Relaxed point defects in Ba8MgSc3Nb4O24 (Pm-3m)

Each is one defect in a periodic cell, named by the atoms that it adds and removes. Nearby atoms may have rearranged, and its site needn't be the most stable one. Unless it was free, the lattice is the bulk crystal's, which may come from another functional.

One O vacancy (Ba16Mg2Nb8O47Sc6), relaxed in r2SCAN:
79
Lattice="8.2321 8.2321 0 8.2321 0 8.2321 -16.4643 -16.4643 -16.4643" pbc="T T T"
O -8.164 -8.232 -14.372
O -12.344 -12.357 -14.349
O -12.344 -14.349 -12.357
O -8.244 -10.241 -12.353
Nb -8.225 -8.232 -12.356
Nb -12.341 -12.348 -12.348
O -10.346 -12.348 -12.348
O -6.231 -8.232 -12.335
Sc -4.128 -8.232 -12.337
Ba -10.214 -10.327 -10.327
Ba -6.203 -10.262 -10.262
Ba -2.049 -6.195 -10.269
O -8.244 -12.353 -10.241
O -4.137 -8.232 -10.244
O -8.164 -14.372 -8.232
Nb -8.225 -12.356 -8.232
O -6.231 -12.335 -8.232
Sc -4.128 -12.337 -8.232
O -4.137 -10.244 -8.232
Mg -8.167 -8.232 -8.232
O -6.116 -8.232 -8.232
Nb -4.154 -8.232 -8.232
O -2.181 -8.232 -8.232
Mg -0.226 -8.232 -8.232
O -4.137 -6.22 -8.232
Sc -4.128 -4.128 -8.232
O -2.015 -4.117 -8.232
O -0.011 -2.149 -8.232
Ba -2.049 -10.269 -6.195
O -4.137 -8.232 -6.22
Ba -2.049 -6.195 -6.195
O -0.012 -4.121 -6.224
Ba 2.029 -2.03 -6.202
Ba 2.029 -6.129 -6.129
Ba -1.981 -2.095 -6.137
Sc -4.128 -8.232 -4.128
O -2.015 -8.232 -4.117
O -0.012 -6.224 -4.121
Nb -4.109 -4.116 -4.116
O -2.114 -4.116 -4.116
Sc 0.002 -4.116 -4.116
O 2.115 -4.116 -4.116
O 4.12 -2.116 -4.107
O -0.012 -2.008 -4.111
Nb 0.008 0 -4.109
O 2.002 0 -4.13
O 4.12 2.116 -4.107
O -0.011 -8.232 -2.149
Ba -1.981 -6.137 -2.095
O 4.12 -4.107 -2.116
Ba 2.029 -2.103 -2.103
O 0.068 0 -2.093
O 4.12 4.107 -2.116
Ba 2.029 -6.202 -2.03
O -0.012 -4.111 -2.008
O 3.959 0 -1.924
Nb 0.008 -4.109 0
O 2.002 -4.13 0
O 0.068 -2.093 0
O 3.959 -1.924 0
Nb 4.358 0 0
O 6.184 0 0
O 3.959 1.924 0
O 8.221 2.149 0
O 6.217 4.117 0
O 3.959 0 1.924
Ba 10.261 2.03 2.03
O 8.22 4.121 2.008
O 4.12 -4.107 2.116
O 8.221 0 2.149
Ba 6.251 2.095 2.095
Ba 10.261 6.129 2.103
O 4.12 -2.116 4.107
O 6.217 0 4.117
O 8.22 2.008 4.121
Sc 8.235 4.116 4.116
O 10.347 4.116 4.116
Ba 10.261 2.103 6.129
Ba 14.415 6.195 6.195
